Relaxed point defects in Hf8C2O (C2/m)

Each is one defect in a periodic cell, named by the atoms that it adds and removes. Nearby atoms may have rearranged, and its site needn't be the most stable one. Unless it was free, the lattice is the bulk crystal's, which may come from another functional.

One interstitial He atom (C10HeHf40O5), relaxed in r2SCAN with the lattice free:
56
Lattice="0.0802 7.6459 -4.8821 10.2545 0.0282 -0.0046 -5.0196 -3.8303 -9.752" pbc="T T T"
Hf -3.841 2.217 -13.458
C 1.337 3.824 -13.384
Hf -0.954 3.858 -13.425
Hf 3.51 3.771 -13.34
Hf -3.871 -0.023 -10.955
C 4.072 0.027 -11.027
Hf 1.899 0.17 -11.011
C -1.014 3.842 -10.995
Hf 1.273 3.791 -10.958
Hf -3.183 3.873 -11.025
Hf -0.911 -1.597 -10.935
Hf -0.971 1.641 -10.922
Hf 4.245 2.236 -10.934
O 5.262 3.858 -9.754
O -5.007 -3.818 -9.738
O 0.113 0.012 -9.743
Hf 1.209 -1.613 -8.584
Hf 6.334 2.237 -8.574
Hf 6.294 5.476 -8.573
Hf 1.237 6.03 -8.591
Hf -3.967 -2.197 -8.55
Hf -1.694 -0.023 -8.471
C 6.391 0.032 -8.51
Hf 4.108 0.057 -8.536
Hf 1.145 1.63 -8.547
C 1.274 3.826 -8.512
Hf 3.445 3.792 -8.484
Hf -1.013 3.874 -8.545
Hf 1.877 0.052 -6.156
Hf 7.001 3.892 -6.151
Hf -0.969 -1.606 -6.077
C 4.045 0.03 -6.12
Hf 6.332 0.028 -6.082
Hf 4.138 2.235 -6.068
C -1.078 3.846 -6.122
Hf 1.215 3.823 -6.088
Hf 4.099 5.469 -6.058
Hf 9.306 6.083 -6.068
Hf 4.1 -2.175 -6.05
Hf -1.009 1.635 -6.049
O 0.078 -0.013 -4.885
O 5.168 3.856 -4.882
Hf 4.042 0.042 -3.677
Hf 1.088 1.627 -3.696
Hf 6.159 2.243 -3.708
Hf 9.221 3.983 -3.72
Hf 6.217 5.454 -3.701
Hf 8.536 -0.092 -3.608
C 6.347 0.033 -3.613
C 1.21 3.829 -3.632
Hf 3.367 3.798 -3.593
He 8.003 1.93 -2.903
Hf 1.812 0.078 -1.282
C 3.976 0.035 -1.245
Hf 6.24 -0.048 -1.162
Hf 9.208 1.652 -1.092

One interstitial S atom (C12Hf48O6S), relaxed in r2SCAN with the lattice free:
67
Lattice="-0.0978 -0.0031 9.7686 -4.9493 -11.4768 -4.8873 0.4364 -23.058 -19.5263" pbc="T T T"
Hf -3.472 -30.594 -20.744
C -3.454 -30.659 -18.298
Hf -3.688 -28.466 -18.344
S -1.091 -24.92 -18.276
Hf -3.52 -30.596 -15.87
Hf -2.897 -27.073 -15.92
Hf -0.742 -24.715 -15.815
Hf -0.571 -21.427 -15.819
O -4.561 -34.41 -14.678
Hf -3.727 -28.471 -13.459
Hf -3.547 -25.217 -13.492
Hf -3.79 -20.795 -13.468
Hf -0.783 -19.288 -13.455
C -3.521 -30.664 -13.409
C -3.587 -22.996 -13.414
Hf -1.422 -22.899 -13.387
Hf -2.945 -27.066 -11.05
Hf -0.808 -24.744 -10.992
Hf -3.683 -22.899 -11.005
Hf -0.604 -21.428 -11.027
Hf -3.014 -19.373 -11.04
C -0.844 -19.233 -11.031
Hf -0.896 -17.018 -10.941
O 0.257 -15.37 -9.775
Hf -3.655 -25.185 -8.6
Hf -3.946 -20.758 -8.57
Hf -0.838 -19.29 -8.572
Hf -3.677 -17.531 -8.616
Hf -0.914 -11.622 -8.574
C -3.671 -22.937 -8.536
Hf -1.518 -22.56 -8.521
C -3.725 -15.306 -8.533
Hf -1.553 -15.194 -8.508
Hf -3.057 -19.381 -6.181
Hf -3.156 -11.661 -6.176
C -0.986 -11.556 -6.152
Hf -3.716 -22.908 -6.076
C -0.888 -19.235 -6.134
Hf -0.942 -17.018 -6.063
Hf -3.77 -15.274 -6.128
Hf -0.778 -13.755 -6.093
Hf -1.045 -9.334 -6.074
O -4.856 -19.196 -4.903
O 0.194 -15.37 -4.892
O 0.112 -7.688 -4.901
Hf -3.694 -17.565 -3.741
Hf -3.976 -13.122 -3.694
Hf -0.995 -11.596 -3.695
Hf -3.796 -9.829 -3.727
C -3.781 -15.335 -3.643
Hf -1.617 -15.201 -3.62
Hf -1.697 -7.501 -3.624
Hf -3.195 -11.668 -1.284
C -1.032 -11.561 -1.258
C -1.104 -3.903 -1.268
Hf -3.819 -15.274 -1.188
Hf -0.81 -13.757 -1.218
Hf -1.084 -9.342 -1.171
Hf -0.876 -6.111 -1.234
O -4.996 -11.498 -0.008
Hf -3.851 -9.829 1.149
Hf -4.023 -13.111 1.198
Hf -1.068 -4.21 1.193
Hf -1.714 -7.502 1.256
C -1.159 -3.907 3.649
Hf -0.944 -6.098 3.691
Hf -1.152 -3.94 6.087

One interstitial N atom (C12Hf48NO6), relaxed in r2SCAN with the lattice free:
67
Lattice="-0.1008 0 9.762 -5.0731 -11.4357 -4.8881 0.2016 -22.8713 -19.5239" pbc="T T T"
Hf -3.773 -30.506 -20.757
Hf -3.855 -28.292 -18.369
C -3.779 -30.49 -18.309
Hf -3.828 -30.499 -15.879
Hf -3.153 -26.66 -15.948
Hf -0.855 -24.458 -15.885
Hf -0.855 -21.291 -15.885
O -4.963 -26.694 -14.672
Hf -3.897 -28.305 -13.491
Hf -3.908 -25.079 -13.489
Hf -3.908 -20.671 -13.489
Hf -0.988 -19.064 -13.461
C -3.828 -30.504 -13.427
C -3.835 -22.875 -13.43
Hf -1.661 -22.875 -13.414
Hf -3.209 -26.687 -11.068
Hf -3.209 -19.062 -11.068
Hf -0.959 -24.49 -10.997
Hf -3.886 -22.875 -11.012
Hf -0.959 -21.26 -10.997
C -1.036 -19.054 -11.032
Hf -0.961 -16.856 -10.971
O 0.073 -22.875 -9.898
Hf -3.964 -25.077 -8.614
C -3.905 -22.875 -8.551
Hf -1.741 -22.875 -8.562
Hf -3.964 -20.672 -8.614
Hf -1.043 -19.071 -8.584
Hf -3.956 -17.457 -8.607
Hf -1.031 -11.439 -8.567
C -3.88 -15.26 -8.547
Hf -1.708 -15.251 -8.51
Hf -3.254 -19.09 -6.186
C -1.089 -19.069 -6.152
Hf -3.255 -11.439 -6.164
Hf -3.905 -22.875 -6.11
Hf -1.02 -16.869 -6.087
Hf -3.929 -15.25 -6.117
Hf -1.009 -13.643 -6.089
C -1.081 -11.439 -6.149
Hf -1.009 -9.235 -6.089
O -5.063 -19.056 -4.91
O 0.046 -15.258 -4.907
O 0.046 -7.62 -4.907
Hf -3.998 -17.444 -3.729
C -3.928 -15.245 -3.665
Hf -4.061 -13.022 -3.693
Hf -1.113 -11.439 -3.706
Hf -4.061 -9.856 -3.693
Hf -1.764 -15.224 -3.63
Hf -1.764 -7.654 -3.63
N -5.096 -11.439 -2.471
Hf -3.276 -11.439 -1.254
C -1.112 -11.439 -1.266
C -1.137 -3.824 -1.27
Hf -3.974 -15.243 -1.233
Hf -1.053 -13.641 -1.202
Hf -1.053 -9.237 -1.202
Hf -1.062 -6.022 -1.209
O -5.09 -11.439 0.081
Hf -4.059 -13.054 1.181
Hf -4.059 -9.824 1.181
Hf -1.144 -3.807 1.178
Hf -1.808 -7.626 1.252
C -1.19 -3.809 3.61
Hf -1.12 -6.009 3.675
Hf -1.189 -3.814 6.063

One interstitial H atom (C12HHf48O6), relaxed in r2SCAN with the lattice free:
67
Lattice="-0.1116 0 9.751 -5.0574 -11.4655 -4.8766 0.224 -22.9314 -19.5019" pbc="T T T"
Hf -3.742 -30.579 -20.715
C -3.747 -30.576 -18.267
Hf -3.824 -28.375 -18.337
Hf -3.155 -26.755 -15.92
Hf -3.791 -30.59 -15.838
Hf -0.898 -24.548 -15.808
Hf -0.89 -21.319 -15.808
Hf -3.88 -28.375 -13.46
Hf -3.88 -25.133 -13.46
Hf -3.881 -20.723 -13.455
C -3.8 -30.579 -13.388
C -3.8 -22.929 -13.388
Hf -0.97 -19.113 -13.428
Hf -1.633 -22.93 -13.35
Hf -3.196 -26.754 -11.043
Hf -3.854 -22.928 -10.964
Hf -3.194 -19.115 -11.041
C -1.022 -19.122 -10.994
Hf -0.946 -24.549 -10.934
Hf -0.945 -21.323 -10.932
Hf -0.936 -16.942 -10.921
O -4.999 -19.109 -9.759
O 0.096 -15.288 -9.756
Hf -3.936 -25.132 -8.586
Hf -3.937 -20.725 -8.582
Hf -3.933 -17.492 -8.588
C -3.858 -22.932 -8.516
Hf -1.691 -22.934 -8.475
Hf -1.023 -19.118 -8.547
C -3.856 -15.288 -8.512
Hf -1.688 -15.288 -8.452
Hf -1.023 -11.459 -8.547
Hf -3.25 -19.113 -6.166
Hf -3.25 -11.464 -6.166
Hf -3.903 -22.917 -6.087
C -1.083 -19.116 -6.123
Hf -1.001 -16.912 -6.066
Hf -3.907 -15.288 -6.082
Hf -1.001 -13.665 -6.066
C -1.083 -11.461 -6.123
Hf -1.003 -9.257 -6.057
O -5.053 -19.109 -4.881
O 0.052 -15.288 -4.888
O -5.054 -11.468 -4.881
Hf -3.993 -17.495 -3.708
Hf -3.993 -13.082 -3.708
Hf -1.082 -11.464 -3.677
Hf -3.992 -9.853 -3.704
C -3.914 -15.288 -3.628
Hf -1.731 -15.289 -3.617
Hf -1.745 -7.646 -3.599
H -2.04 -15.288 -1.656
Hf -3.306 -11.463 -1.29
Hf -4.024 -15.288 -1.202
Hf -1.047 -13.635 -1.171
C -1.134 -11.455 -1.243
Hf -1.058 -9.253 -1.181
Hf -1.058 -6.027 -1.183
C -1.14 -3.823 -1.248
O -5.111 -11.467 -0.008
Hf -4.046 -13.084 1.164
Hf -4.049 -9.851 1.169
Hf -1.14 -3.823 1.194
Hf -1.803 -7.641 1.276
C -1.219 -3.823 3.626
Hf -1.121 -6.028 3.694
Hf -1.199 -3.823 6.08

One interstitial B atom (BC12Hf48O6), relaxed in r2SCAN with the lattice free:
67
Lattice="-0.1009 -0.0068 9.7417 -4.9461 -11.476 -4.8681 0.4225 -23.0438 -19.4645" pbc="T T T"
Hf -3.483 -30.593 -20.664
Hf -3.705 -28.461 -18.269
C -3.467 -30.656 -18.222
B -1.122 -24.922 -18.159
Hf -2.899 -27.04 -15.865
Hf -3.53 -30.585 -15.8
Hf -0.781 -24.737 -15.833
Hf -0.577 -21.418 -15.761
O -4.599 -34.418 -14.61
Hf -3.736 -28.461 -13.393
Hf -3.563 -25.213 -13.431
C -3.591 -22.988 -13.354
Hf -3.793 -20.787 -13.406
Hf -0.794 -19.281 -13.396
C -3.531 -30.652 -13.346
Hf -1.431 -22.911 -13.327
Hf -2.948 -27.053 -10.987
Hf -0.625 -21.418 -10.965
Hf -3.02 -19.341 -10.995
C -0.855 -19.221 -10.978
Hf -3.675 -22.889 -10.947
Hf -0.899 -17.001 -10.902
Hf -0.872 -24.734 -10.791
O 0.244 -15.373 -9.73
Hf -3.572 -25.161 -8.561
Hf -3.673 -17.527 -8.557
C -3.68 -22.936 -8.48
Hf -1.499 -22.693 -8.462
Hf -3.902 -20.761 -8.529
Hf -0.848 -19.273 -8.531
C -3.733 -15.295 -8.485
Hf -1.563 -15.182 -8.459
Hf -0.925 -11.614 -8.528
Hf -3.065 -19.36 -6.133
C -0.903 -19.23 -6.099
Hf -3.777 -15.249 -6.065
Hf -0.758 -13.751 -6.059
Hf -3.16 -11.688 -6.128
C -0.993 -11.558 -6.111
Hf -3.727 -22.905 -6.039
Hf -0.957 -17.011 -6.028
Hf -1.049 -9.335 -6.04
O -4.864 -19.177 -4.859
O 0.191 -15.375 -4.852
O 0.116 -7.689 -4.867
Hf -3.692 -17.542 -3.699
Hf -0.987 -11.594 -3.665
Hf -3.788 -9.823 -3.707
C -3.784 -15.319 -3.612
Hf -1.618 -15.149 -3.597
Hf -4.09 -13.106 -3.64
Hf -1.69 -7.517 -3.592
Hf -3.204 -11.65 -1.266
C -1.096 -3.909 -1.251
Hf -3.823 -15.271 -1.177
Hf -0.823 -13.752 -1.184
C -1.038 -11.557 -1.239
Hf -1.084 -9.335 -1.153
Hf -0.882 -6.101 -1.211
Hf -4.038 -13.106 1.192
Hf -3.854 -9.84 1.179
Hf -1.085 -4.088 1.213
Hf -1.725 -7.518 1.27
Hf -0.956 -6.101 3.704
C -1.151 -3.927 3.673
O -0.053 -0.011 4.866
Hf -1.16 -3.941 6.092

One interstitial F atom (C12FHf48O6), relaxed in r2SCAN with the lattice free:
67
Lattice="-0.1039 -0.0006 9.7397 -5.0637 -11.4687 -4.8744 0.2313 -22.9474 -19.4776" pbc="T T T"
Hf -3.746 -30.599 -20.673
Hf -3.813 -28.433 -18.295
C -3.734 -30.61 -18.228
Hf -3.809 -30.585 -15.797
Hf -3.05 -26.79 -15.81
Hf -0.89 -24.562 -15.771
Hf -0.887 -21.33 -15.761
O 0.171 -22.952 -14.588
C -3.801 -30.594 -13.354
Hf -3.897 -28.391 -13.419
Hf -3.88 -25.149 -13.421
C -3.81 -22.944 -13.356
Hf -3.895 -20.742 -13.422
Hf -0.966 -19.127 -13.385
Hf -1.639 -22.94 -13.312
F 0.141 -15.302 -12.154
Hf -3.192 -26.79 -10.99
Hf -3.208 -19.171 -11.002
C -1.039 -19.146 -10.954
Hf -0.959 -24.568 -10.888
Hf -3.859 -22.927 -10.935
Hf -0.924 -21.343 -10.905
Hf -0.984 -16.967 -10.885
O 0.118 -15.301 -9.705
Hf -3.901 -25.105 -8.559
Hf -3.927 -17.504 -8.555
C -3.847 -22.926 -8.489
Hf -3.962 -20.73 -8.539
Hf -1.027 -19.145 -8.508
C -3.865 -15.295 -8.482
Hf -1.694 -15.282 -8.453
Hf -1.036 -11.473 -8.51
Hf -1.678 -22.902 -8.441
Hf -3.92 -22.946 -6.058
Hf -3.247 -19.132 -6.132
C -1.076 -19.129 -6.088
Hf -3.934 -15.29 -6.07
Hf -3.256 -11.5 -6.132
C -1.085 -11.479 -6.089
Hf -1.005 -16.923 -6.023
Hf -0.989 -13.682 -6.024
Hf -1.021 -9.276 -6.021
O 0.06 -15.303 -4.864
O 0.053 -7.652 -4.85
Hf -3.996 -17.51 -3.673
Hf -4.023 -13.081 -3.672
Hf -3.992 -9.849 -3.685
C -3.955 -15.294 -3.623
Hf -1.836 -15.283 -3.633
Hf -1.076 -11.487 -3.646
Hf -1.758 -7.624 -3.573
Hf -3.321 -11.463 -1.263
Hf -3.958 -15.289 -1.19
C -1.152 -11.462 -1.216
Hf -1.059 -9.264 -1.163
Hf -1.061 -6.038 -1.152
C -1.149 -3.83 -1.223
Hf -1.073 -13.64 -1.149
O 0.007 -7.652 0.019
O -0.003 -0.004 0.019
Hf -4.057 -13.087 1.186
Hf -4.058 -9.861 1.197
Hf -1.159 -3.836 1.224
Hf -1.796 -7.663 1.297
Hf -1.094 -6.044 3.706
C -1.162 -3.832 3.657
Hf -1.183 -3.835 6.104
